Relaxed point defects in In2Ti2O7 (C2/m)

Each is one defect in a periodic cell, named by the atoms that it adds and removes. Nearby atoms may have rearranged, and its site needn't be the most stable one. Unless it was free, the lattice is the bulk crystal's, which may come from another functional.

F in place of one O atom (FIn30O104Ti30, charge +1), loosely relaxed in r2SCAN:
165
Lattice="-12.0136 0 -5.1263 8.4389 0 -10.2288 4.2194 -13.5966 -5.1144" pbc="T T T"
Ti 1.677 -9.067 -17.397
O -0.517 -9.067 -16.745
O -1.601 -12.057 -16.417
O 4.853 -12.069 -16.39
O 1.609 -10.622 -16.416
O 1.611 -7.523 -16.408
O -1.637 -6.082 -16.418
In 9.412 -11.876 -15.364
In -0.328 -7.352 -15.353
In -3.575 -6.245 -15.351
In -3.579 -11.864 -15.324
In 2.918 -11.875 -15.33
In -0.312 -10.755 -15.336
In 6.166 -10.765 -15.349
In 2.918 -6.245 -15.346
O 7.477 -12.067 -14.304
O 0.985 -12.049 -14.284
O -2.249 -10.612 -14.297
O 4.237 -10.608 -14.287
O 10.721 -10.623 -14.28
O -2.266 -7.514 -14.286
O 4.232 -7.513 -14.284
O 0.975 -6.07 -14.297
O 0.978 -2.966 -14.285
O -2.304 -1.538 -14.289
O -0.136 -9.054 -13.953
O 6.362 -9.064 -13.953
O -3.387 -4.528 -13.962
O 3.101 -4.529 -13.957
Ti -2.196 0.001 -13.352
Ti -2.332 -9.06 -13.304
Ti 4.162 -9.059 -13.301
Ti 10.652 -9.067 -13.299
Ti 0.909 -4.527 -13.308
O -4.061 -9.086 -12.796
O 2.436 -9.068 -12.789
O 8.928 -9.077 -12.782
O -0.818 -4.519 -12.798
O 5.678 -4.527 -12.792
F -4.062 0.001 -12.793
Ti -5.79 -9.061 -12.288
Ti 0.71 -9.061 -12.274
Ti 7.201 -9.069 -12.272
Ti -2.542 -4.528 -12.282
Ti 3.952 -4.536 -12.281
Ti 0.719 0 -12.27
Ti -5.931 -0.001 -12.24
O -1.493 -9.061 -11.627
O 5.01 -9.066 -11.624
O -4.736 -4.529 -11.629
O 1.75 -4.532 -11.628
O 8.248 -4.543 -11.625
O -1.541 0.001 -11.622
O 4.992 0.001 -11.624
O -2.608 -12.051 -11.304
O 3.886 -12.052 -11.289
O -5.874 -10.614 -11.296
O 0.634 -10.613 -11.294
O 7.133 -10.629 -11.295
O -5.856 -7.516 -11.304
O 0.636 -7.517 -11.29
O 7.136 -7.527 -11.282
O -2.608 -6.073 -11.294
O 3.882 -6.081 -11.296
O -2.611 -2.973 -11.302
O 3.874 -2.987 -11.294
O -5.82 -1.541 -11.304
O 0.633 -1.53 -11.278
O 7.124 -1.548 -11.299
In -4.544 -11.866 -10.267
In 1.947 -11.879 -10.233
In -1.3 -10.77 -10.237
In 5.192 -10.77 -10.23
In -1.301 -7.35 -10.232
In 5.194 -7.35 -10.232
In -4.547 -6.245 -10.24
In 1.947 -6.242 -10.233
In -4.531 -2.841 -10.22
In 1.946 -2.831 -10.233
In 8.422 -2.84 -10.246
In -7.798 -1.731 -10.211
In -1.301 -1.72 -10.219
In 5.191 -1.72 -10.249
O -6.523 -12.055 -9.174
O 0.007 -12.048 -9.176
O 6.501 -12.048 -9.161
O -3.242 -10.629 -9.173
O 3.259 -10.611 -9.173
O -3.244 -7.526 -9.183
O 3.257 -7.515 -9.173
O -6.486 -6.08 -9.175
O 0.011 -6.079 -9.171
O 6.499 -6.071 -9.172
O -6.468 -2.982 -9.181
O 0.017 -2.985 -9.172
O 6.502 -2.971 -9.164
O -3.233 -1.548 -9.169
O 3.257 -1.527 -9.19
O -7.602 0 -8.859
O -7.606 -9.067 -8.848
O -1.118 -9.066 -8.844
O 5.385 -9.061 -8.839
O -4.356 -4.543 -8.838
O 2.141 -4.531 -8.839
O -1.102 0 -8.842
O 5.433 0 -8.844
Ti -0.058 -13.594 -8.197
Ti -3.311 -9.069 -8.195
Ti 3.185 -9.061 -8.191
Ti -6.552 -4.535 -8.191
Ti -0.059 -4.534 -8.186
Ti 6.434 -4.526 -8.183
Ti -3.302 -0.001 -8.185
Ti 3.171 0.001 -8.196
O -1.805 -13.595 -7.714
O -5.037 -9.076 -7.683
O 1.459 -9.069 -7.677
O -8.28 -4.511 -7.681
O -1.785 -4.528 -7.673
O 4.709 -4.517 -7.668
O -5.032 -0.002 -7.682
O 1.475 0 -7.639
Ti -0.268 -9.061 -7.168
Ti -10.009 -4.536 -7.171
Ti -3.511 -4.536 -7.159
Ti 2.982 -4.526 -7.159
Ti -6.754 -0.001 -7.174
Ti -0.272 -0.001 -7.154
O -2.469 -9.065 -6.515
O 4.029 -9.054 -6.512
O -5.713 -4.536 -6.513
O 0.791 -4.529 -6.509
O -8.96 0 -6.505
O -2.458 0 -6.509
O 4.093 0.001 -6.523
O 2.905 -12.049 -6.183
O -0.345 -10.61 -6.181
O -0.337 -7.516 -6.182
O -3.584 -6.082 -6.178
O 2.916 -6.07 -6.171
O -10.092 -2.983 -6.18
O -3.586 -2.986 -6.176
O 2.914 -2.967 -6.179
O -6.829 -1.548 -6.191
O -0.335 -1.546 -6.174
In -8.763 -1.73 -5.152
In 4.202 -10.755 -5.132
In -2.272 -7.354 -5.12
In 4.219 -7.351 -5.113
In 0.974 -6.245 -5.119
In -5.519 -2.826 -5.122
In 0.972 -2.827 -5.114
In -2.273 -1.717 -5.118
O 2.28 -7.523 -4.059
O -0.963 -6.08 -4.06
O -0.96 -2.984 -4.056
O -4.214 -1.542 -4.064
O 2.281 -1.546 -4.047
O 1.166 -4.535 -3.723
O -8.643 0 -3.713
O -2.09 0.001 -3.73
Ti -1.035 -4.535 -3.076
Ti 2.207 0.001 -3.064
O 0.484 0 -2.556
Ti -1.246 0 -2.055

F in place of one O atom (FIn12O41Ti12, charge +1), loosely relaxed in HSE06:
66
Lattice="1.9456 0 -10.2335 0.9728 -9.0644 -5.1168 -9.7398 -4.5322 -0.0071" pbc="T T T"
O -5.541 -12.075 -14.31
O -2.275 -10.598 -14.319
O -0.083 -9.073 -13.959
Ti -2.372 -9.074 -13.331
F -7.306 -13.594 -12.795
O -4.052 -9.065 -12.755
Ti -5.792 -9.074 -12.269
Ti 0.563 -9.065 -12.231
O -1.438 -9.067 -11.661
O 1.755 -4.545 -11.638
O -5.854 -10.609 -11.289
O -5.864 -7.541 -11.274
O 0.668 -7.542 -11.288
O -2.598 -6.082 -11.301
In -4.541 -6.259 -10.269
In 1.933 -2.833 -10.254
In -1.298 -1.711 -10.257
In -4.55 -11.884 -10.218
In -7.781 -10.764 -10.222
In -1.308 -7.337 -10.207
O -6.488 -12.068 -9.183
O -3.248 -10.585 -9.188
O -3.25 -7.513 -9.176
O -6.518 -6.053 -9.187
O 0.016 -6.055 -9.2
O 0.005 -2.988 -9.187
O -1.104 -9.057 -8.852
O -7.602 -9.051 -8.838
O -4.409 -4.53 -8.815
Ti -3.326 -9.056 -8.192
Ti -6.412 -4.53 -8.245
Ti -0.058 -4.522 -8.206
O -5.04 -9.059 -7.675
O -1.798 -4.53 -7.72
Ti -0.258 -9.06 -7.166
Ti -6.757 -9.049 -7.161
Ti -3.478 -4.522 -7.143
O -2.47 -9.059 -6.523
O -5.759 -4.523 -6.518
O 0.766 -4.517 -6.522
O -6.837 -10.581 -6.159
O -6.828 -7.515 -6.176
O -0.332 -7.528 -6.177
O -3.573 -2.997 -6.156
O -0.307 -1.521 -6.168
O -3.577 -6.032 -6.141
In -5.515 -11.874 -5.163
In -8.755 -7.368 -5.106
In -2.27 -7.357 -5.132
In -5.522 -6.24 -5.11
In 0.962 -6.228 -5.136
In -2.278 -1.722 -5.078
O -4.216 -7.565 -4.1
O -7.46 -6.069 -4.065
O -0.966 -6.079 -4.068
O -0.956 -3.014 -4.083
O -8.559 -9.079 -3.721
O -5.324 -4.537 -3.719
Ti -7.535 -4.537 -3.077
Ti -1.036 -4.546 -3.081
O -2.753 -4.534 -2.567
O 0.487 0 -2.56
Ti -4.468 -4.539 -2.05
O -6.69 -4.538 -1.39
O -4.546 -3.011 -1.053
O -1.305 -1.529 -1.06

F in place of one O atom (FIn12O41Ti12, atomic moments summing to 0.9 μB), loosely relaxed in HSE06:
66
Lattice="1.9456 0 -10.2335 0.9728 -9.0644 -5.1168 -9.7398 -4.5322 -0.0071" pbc="T T T"
O -5.495 -12.021 -14.379
O -2.253 -10.584 -14.333
O -0.079 -9.064 -13.96
Ti -2.361 -9.073 -13.336
O -4.048 -9.108 -12.796
F 2.384 -9.062 -12.745
Ti -5.785 -9.094 -12.292
Ti 0.563 -9.064 -12.231
O -1.441 -9.059 -11.669
O 1.758 -4.549 -11.639
O -5.829 -7.559 -11.351
O -5.853 -10.609 -11.27
O 0.652 -7.534 -11.273
O -2.608 -6.078 -11.282
In -7.786 -7.353 -10.273
In -1.295 -1.714 -10.261
In -4.545 -11.893 -10.215
In -7.78 -10.766 -10.22
In -1.307 -7.335 -10.213
In -4.569 -6.256 -10.239
O -6.484 -6.096 -9.268
O -6.49 -12.069 -9.174
O -3.24 -10.603 -9.174
O -3.234 -7.534 -9.197
O 0.009 -6.058 -9.186
O 0.004 -2.992 -9.201
O -7.611 -9.057 -8.852
O -1.094 -9.063 -8.858
O -4.349 -4.534 -8.808
Ti -3.316 -9.059 -8.199
Ti -6.402 -4.534 -8.195
Ti -0.053 -4.517 -8.203
O -5.031 -9.017 -7.715
O -1.774 -4.518 -7.684
Ti -0.254 -9.062 -7.17
Ti -6.749 -9.03 -7.185
Ti -3.481 -4.519 -7.145
O -2.469 -9.059 -6.525
O 0.777 -4.514 -6.519
O -5.712 -4.52 -6.433
O -6.801 -10.568 -6.245
O -6.821 -7.515 -6.161
O -0.335 -7.525 -6.191
O -3.554 -6.049 -6.157
O -3.555 -2.978 -6.166
O -0.323 -1.53 -6.156
In -8.751 -10.772 -5.152
In -5.541 -11.874 -5.135
In -8.751 -7.368 -5.105
In -2.262 -7.355 -5.136
In -5.514 -6.228 -5.11
In -2.273 -1.723 -5.083
O -4.213 -7.552 -4.095
O -7.462 -6.063 -4.065
O -0.967 -6.072 -4.077
O -0.962 -3.01 -4.061
O -8.57 -9.07 -3.734
O -5.319 -4.539 -3.69
Ti -7.525 -4.537 -3.067
Ti -1.04 -4.549 -3.078
O -9.249 -4.537 -2.562
O -2.753 -4.544 -2.544
Ti -4.477 -4.538 -2.027
O -6.68 -4.538 -1.395
O -4.558 -2.997 -1.054
O -1.318 -1.539 -1.082
